Tetragonal NaLiTlPO4 from first principles

This crystal was derived from Na2TlPO4 (I-42m; itself a constructed crystal) by replacing 50% of the Na by K in an ordered pattern, then replacing K by Li.

Method
We optimised the atoms and lattice with plane-wave HSE06 in VASP, keeping the symmetry. We then ran RPA@r2SCAN (VASP) on the result. For comparison we relaxed it with r2SCAN (VASP).

Computing times, on virtual CPUs of a shared Intel Xeon server
Method | k-points | One run
HSE06 (VASP) | 3×3×3 | not given
r2SCAN (VASP) | 6×6×6 | not given
r2SCAN+D3(BJ) (GPAW) | 6×6×6 | 6.6 min on 2 CPUs
DSH (VASP) | 3×3×3 | not given
RPA@r2SCAN (VASP) | n/a | not given
HSE06+BSE (VASP) | 6×6×6 | not given
One run is the wall time to compute the 8-atom cell from scratch, at fixed geometry with those k-points, plus any analysis of its bands, orbitals and charges, which differs between methods. One run of DSH (VASP) leaves out the run for its permittivity. Semilocal runs correct the energies, forces and stresses of HSE06 (VASP) for a coarse k-mesh, and a single run's time leaves them out. The time of a method with +BSE in its name includes its semilocal bands and screening, but not the run whose gap it borrows. The RPA's time for a cell covers about twenty starts of its program, on the primitive cell and several k-meshes, which count as one run.

Spin-orbit coupling is left out of the properties listed below, though the crystal holds Tl. The formation energy's elemental references include orthorhombic P. The RPA's numerical error is about 5 meV per atom in a crystal with a clear gap and 15 in one without, or at times three times that, so it doesn't resolve smaller differences. The HSE06 k-mesh is coarse, which can put its gap about 0.05 eV off.

Properties
Method | Band gap (eV) | Formation energy (eV/atom) | Volume per atom (Å³) | Harmonic-mean electron mass (m_e)
HSE06 | 4.79 | −2.103 | 13.42 | 0.679
r2SCAN | 4.09 | −2.212 | 13.16 | 0.694
RPA@r2SCAN | n/a | −2.173 | n/a | n/a

In HSE06 the gap is nearly direct. The hybrid DSH in the program VASP disagrees on the band gap, giving 6.02 eV. Excitons were added by the Bethe-Salpeter equation (HSE06+BSE, in VASP), on r2SCAN bands moved rigidly to the gap of HSE06. In tests, such excitons' binding energies lay 10 to 90% above those of published calculations. The ions are held still. In a polar crystal their screening weakens the real binding, at times severalfold if it is well under 1 eV. The equation's k-mesh and limited bands can put its refractive index 5% off, or 10% near the absorption edge. HSE06's gap is often 1 to 3 eV too narrow in a wide-gap crystal, and about 1 eV in a thin film, which puts the excitons too low by as much, and an index up to 15% too high. In HSE06+BSE, the lowest direct exciton's binding energy is 0.75 eV, the lowest bright exciton's energy is 4.04 eV and the mean refractive index at 589 nm is 2.03. The binding energy counts from the smallest direct gap, and that exciton is bright.

Stability
At 0 K, the machine-learned potential MACE-MPA-0 finds no imaginary vibration in a supercell of 64 atoms.

Structure
{"space_group": "I-4 (No. 82)", "abc_angstrom": [5.397, 5.397, 7.372], "angles": [90, 90, 90], "sites": [["O", "8g", 0.1276, 0.1946, 0.378], ["Li", "2c", 0, 0.5, 0.25], ["Na", "2d", 0.5, 0, 0.25], ["P", "2b", 0, 0, 0.5], ["Tl", "2a", 0, 0, 0]]}

P has 4 O at 1.54 Å.